Relaxed surfaces of HgAu2 (Immm)

Miller indices refer to the conventional cell with roughly a = 3.0 Å, b = 8.9 Å, c = 4.1 Å. A slab's termination, or an adsorbate's site, needn't be the most stable one. Unless it was free, the lattice is the bulk crystal's, which may come from another functional.

A (101) slab (12 Au and 6 Hg atoms), relaxed in r2SCAN+rVV10:
18
Lattice="5.11 0 0 -2.555 4.4227 0 0 0 26.4215" pbc="T T F"
Hg 4.712 0 6.651
Au 2.104 1.502 7.179
Au -0.451 2.92 7.179
Hg 3.153 0 9.431
Au 0.521 1.482 9.603
Au 3.076 2.94 9.603
Hg 1.458 0 11.965
Au 3.993 1.478 12.006
Au 1.438 2.945 12.006
Au 2.347 1.478 14.415
Au -0.208 2.945 14.415
Hg 4.882 0 14.456
Au 0.709 1.482 16.818
Au 3.264 2.94 16.818
Hg 3.187 0 16.99
Au 4.236 1.502 19.243
Au 1.681 2.92 19.243
Hg 1.628 0 19.77

A (100) slab (20 Au and 10 Hg atoms), relaxed in r2SCAN+rVV10:
30
Lattice="4.1139 0 0 0 8.8453 0 0 0 27.8603" pbc="T T F"
Hg 0 0 6.77
Hg 2.057 4.423 6.963
Au 0 2.723 7.418
Au 0 6.122 7.418
Au 2.057 1.516 8.787
Au 2.057 7.329 8.787
Hg 0 0 10.126
Au 0 2.948 10.211
Au 0 5.897 10.211
Hg 2.057 4.423 11.41
Au 2.057 1.444 11.755
Au 2.057 7.401 11.755
Au 0 2.941 13.12
Au 0 5.904 13.12
Hg 0 0 13.301
Hg 2.057 4.423 14.56
Au 2.057 1.481 14.74
Au 2.057 7.364 14.74
Au 0 2.979 16.105
Au 0 5.867 16.105
Hg 0 0 16.451
Au 2.057 1.475 17.649
Au 2.057 7.371 17.649
Hg 2.057 4.423 17.734
Au 0 2.907 19.073
Au 0 5.939 19.073
Au 2.057 1.7 20.442
Au 2.057 7.146 20.442
Hg 0 0 20.898
Hg 2.057 4.423 21.09

A (010) slab (16 Au and 8 Hg atoms), relaxed in r2SCAN+rVV10:
24
Lattice="3.0312 0 0 0 8.2279 0 0 0 31.9107" pbc="T T F"
Hg 0 0 6.927
Au 0 4.114 8.419
Au 1.516 1.867 8.666
Au 1.516 6.361 8.666
Au 0 0 10.269
Hg 1.516 2.213 11.463
Hg 1.516 6.015 11.463
Au 0 4.114 12.937
Au 0 0 13.136
Au 1.516 2.09 14.448
Au 1.516 6.138 14.448
Hg 0 4.114 15.927
Hg 0 0 15.984
Au 1.516 2.024 17.463
Au 1.516 6.204 17.463
Au 0 4.114 18.775
Au 0 0 18.974
Hg 1.516 1.901 20.447
Hg 1.516 6.327 20.447
Au 0 4.114 21.642
Au 1.516 2.247 23.245
Au 1.516 5.981 23.245
Au 0 0 23.492
Hg 0 4.114 24.983

A (121) slab (14 Au and 7 Hg atoms), relaxed in r2SCAN+rVV10 with the first 9 atoms held:
21
Lattice="5.11 0 0 -0.757 5.0512 0 0 0 28.4569" pbc="T T F"
Hg 0.757 2.693 11.383
Au 3.312 3.997 12.103
Au 1.514 0.21 12.8
Hg 4.069 1.514 13.52
Au 1.514 2.818 14.239
Au 4.069 4.083 14.937
Hg 2.271 0.336 15.657
Au 4.826 1.639 16.376
Au 2.271 2.904 17.074
Hg 4.97 0.92 6.655
Hg 1.94 4.817 8.084
Au 4.101 3.111 8.396
Au 1.524 2.184 8.61
Au 0.604 0.038 10.115
Au 3.284 1.383 10.694
Hg -0.316 3.993 17.999
Au 3.211 0.514 18.34
Au 0.765 1.613 19.231
Au 1.239 4.118 20.445
Au 3.806 4.831 20.821
Hg 3.175 2.15 20.96

A (110) slab (20 Au and 10 Hg atoms), relaxed in r2SCAN+rVV10 with the first 12 atoms held:
30
Lattice="5.1077 0 0 -1.7941 7.5312 0 0 0 28.5574" pbc="T T F"
Au 3.297 3.044 11.879
Au -0.154 6.809 11.879
Au 0.769 1.909 12.845
Au 2.426 5.675 12.845
Hg 3.309 0.791 13.796
Hg -0.142 4.557 13.796
Au 2.398 3.44 14.747
Au -1.053 7.205 14.747
Au -0.131 2.305 15.712
Au 1.526 6.07 15.712
Hg 2.409 1.187 16.663
Hg -1.042 4.953 16.663
Hg 2.447 3.417 7.538
Hg -1.087 7.217 7.849
Au 3.341 0.838 8.062
Au 1.127 5.68 8.365
Au -0.155 3.05 8.518
Au 3.439 5.243 9.976
Au 1.559 1.522 10.16
Hg 4.131 0.344 10.784
Hg 0.827 4.243 10.883
Au 1.618 3.763 17.621
Au 5.094 0.033 17.664
Au 0.817 6.364 18.333
Au 4.183 2.669 18.415
Au 3.73 0.655 20.224
Hg 1.603 2.43 20.315
Au -0.166 4.524 20.277
Au -0.64 7.248 20.51
Hg 2.398 5.377 20.844

A (112) slab (18 Au and 9 Hg atoms), relaxed in r2SCAN+rVV10 with the first 11 atoms held:
27
Lattice="5.1077 0 0 -1.652 6.4603 0 0 0 28.7084" pbc="T T F"
Au 1.81 1.988 11.57
Hg 4.35 0.63 12.124
Au 0.131 5.731 12.678
Au 2.71 4.352 13.241
Hg 0.142 2.993 13.796
Au 2.682 1.634 14.35
Au 0.154 0.255 14.913
Hg 1.042 5.356 15.467
Au 3.581 3.998 16.021
Au 1.053 2.618 16.584
Hg 3.593 1.26 17.138
Hg 1.141 2.93 7.331
Hg 0.015 0.406 7.372
Au 1.008 5.609 7.883
Au 3.668 4.139 8.213
Au 3.086 1.571 9.101
Au -0.655 6.191 10.064
Hg 1.87 4.629 10.452
Au -0.66 3.288 10.896
Au 1.017 0.029 17.765
Au 2.008 4.973 18.165
Hg -0.489 3.669 18.686
Au 2.765 0.531 19.918
Au 3.548 5.701 20.53
Au 0.404 1.906 20.667
Au 2.976 3.037 20.895
Hg 0.817 4.642 21.547

A (150) slab (20 Au and 10 Hg atoms), relaxed in r2SCAN+rVV10 with the first 12 atoms held:
30
Lattice="4.1139 0 0 -2.057 8.7741 0 0 0 29.0157" pbc="T T F"
Au 0 6.714 11.694
Hg 0 0 12.216
Au 2.057 2.06 12.738
Au 0 4.097 13.222
Hg 2.057 6.156 13.744
Au 0 8.216 14.266
Au 0 1.479 14.749
Hg 2.057 3.538 15.272
Au 0 5.598 15.794
Au 2.057 7.635 16.277
Hg 2.057 0.92 16.8
Au 0 2.98 17.322
Hg 0.005 3.948 7.25
Au 2.061 5.679 7.404
Hg 0.002 7.511 7.753
Au 0.002 0.589 8.331
Au 2.061 2.458 8.263
Au 2.057 6.973 9.831
Au 2.059 0.567 10.33
Hg 0.005 2.952 10.346
Au 2.061 4.619 11.252
Au 2.053 5.076 17.764
Au -0.002 0.353 18.686
Hg -0.005 6.742 18.67
Au 2.057 2.721 19.184
Au 2.055 0.331 20.684
Au 2.053 7.237 20.752
Hg -0.002 2.183 21.263
Au 2.052 4.015 21.611
Hg -0.005 5.746 21.765
